Relaxed surfaces of Cu3PO4 (P-3m1)

Miller indices refer to the conventional cell with roughly a = 6.3 Å, c = 5.2 Å. A slab's termination, or an adsorbate's site, needn't be the most stable one. Unless it was free, the lattice is the bulk crystal's, which may come from another functional.

A (0001) slab (12 Cu, 16 O and 4 P atoms), relaxed in r2SCAN+rVV10:
32
Lattice="6.3025 0 0 -3.1512 5.4581 0 0 0 22.4439" pbc="T T F"
O 0 2.189 7.061
O -1.255 4.363 7.061
O 1.255 4.363 7.061
Cu 1.244 0.718 7.476
Cu 5.058 0.718 7.476
Cu 3.151 4.021 7.476
P 0 3.639 7.609
O 3.151 1.819 8.113
O 0 3.639 9.156
P 3.151 1.819 9.651
Cu 0 1.464 9.847
Cu -1.883 4.726 9.847
Cu 1.883 4.726 9.847
O 1.907 1.101 10.219
O 4.395 1.101 10.219
O 3.151 3.256 10.219
O 0 2.202 12.225
O -1.244 4.357 12.225
O 1.244 4.357 12.225
Cu 1.268 0.732 12.597
Cu 5.034 0.732 12.597
Cu 3.151 3.994 12.597
P 0 3.639 12.793
O 3.151 1.819 13.288
O 0 3.639 14.331
P 3.151 1.819 14.835
Cu 0 1.437 14.967
Cu -1.907 4.74 14.967
Cu 1.907 4.74 14.967
O 1.896 1.095 15.383
O 4.406 1.095 15.383
O 3.151 3.269 15.383
